Relaxed structures: V6IrNi

In V6IrNi, one Ni atom in 4 was replaced by Mn or Co. All runs used one cell of 32 atoms, in which the atoms and the lattice relaxed.

V6IrNi (Pm-3), relaxed in HISS:
{"group": "Pm-3", "cell": {"a": 4.666}, "sites": [["Ir", "1b", 0.5, 0.5, 0.5], ["Ni", "1a", 0, 0, 0], ["V", "6g", 0, 0.2439, 0.5]]}

Mn substituting for Ni in V6IrNi (Pm-3), 1 in 4, relaxed in r2SCAN:
{"group": "Im-3", "cell": {"a": 9.403}, "sites": [["Ir", "8c", 0.25, 0.25, 0.25], ["Mn", "2a", 0, 0, 0], ["Ni", "6b", 0, 0, 0.5], ["V", "24g", 0, 0.1233, 0.2474], ["V", "24g", 0, 0.377, 0.2501]]}

Mn substituting for Ni in V6IrNi (Pm-3), 1 in 4, relaxed in PBEsol:
{"group": "Im-3", "cell": {"a": 9.35}, "sites": [["Ir", "8c", 0.25, 0.25, 0.25], ["Mn", "2a", 0, 0, 0], ["Ni", "6b", 0, 0, 0.5], ["V", "24g", 0, 0.1232, 0.2476], ["V", "24g", 0, 0.377, 0.25]]}

Mn substituting for Ni in V6IrNi (Pm-3), 1 in 4, relaxed in HSE06:
{"group": "Im-3", "cell": {"a": 9.356}, "sites": [["Ir", "8c", 0.25, 0.25, 0.25], ["Mn", "2a", 0, 0, 0], ["Ni", "6b", 0, 0, 0.5], ["V", "24g", 0, 0.1232, 0.2462], ["V", "24g", 0, 0.3775, 0.2502]]}

Co substituting for Ni in V6IrNi (Pm-3), 1 in 4, relaxed in r2SCAN:
{"group": "Im-3", "cell": {"a": 9.397}, "sites": [["Co", "2a", 0, 0, 0], ["Ir", "8c", 0.25, 0.25, 0.25], ["Ni", "6b", 0, 0, 0.5], ["V", "24g", 0, 0.123, 0.2487], ["V", "24g", 0, 0.3767, 0.2498]]}

Co substituting for Ni in V6IrNi (Pm-3), 1 in 4, relaxed in PBEsol:
{"group": "Im-3", "cell": {"a": 9.344}, "sites": [["Co", "2a", 0, 0, 0], ["Ir", "8c", 0.25, 0.25, 0.25], ["Ni", "6b", 0, 0, 0.5], ["V", "24g", 0, 0.1229, 0.2488], ["V", "24g", 0, 0.3768, 0.2498]]}

Co substituting for Ni in V6IrNi (Pm-3), 1 in 4, relaxed in HSE06:
{"group": "Im-3", "cell": {"a": 9.352}, "sites": [["Co", "2a", 0, 0, 0], ["Ir", "8c", 0.25, 0.25, 0.25], ["Ni", "6b", 0, 0, 0.5], ["V", "24g", 0, 0.1226, 0.2479], ["V", "24g", 0, 0.3774, 0.2498]]}

Co substituting for Ni in V6IrNi (Pm-3), 1 in 4, relaxed in HISS:
{"group": "Im-3", "cell": {"a": 9.323}, "sites": [["Co", "2a", 0, 0, 0], ["Ir", "8c", 0.25, 0.25, 0.25], ["Ni", "6b", 0, 0, 0.5], ["V", "24g", 0, 0.1214, 0.2478], ["V", "24g", 0, 0.3786, 0.25]]}
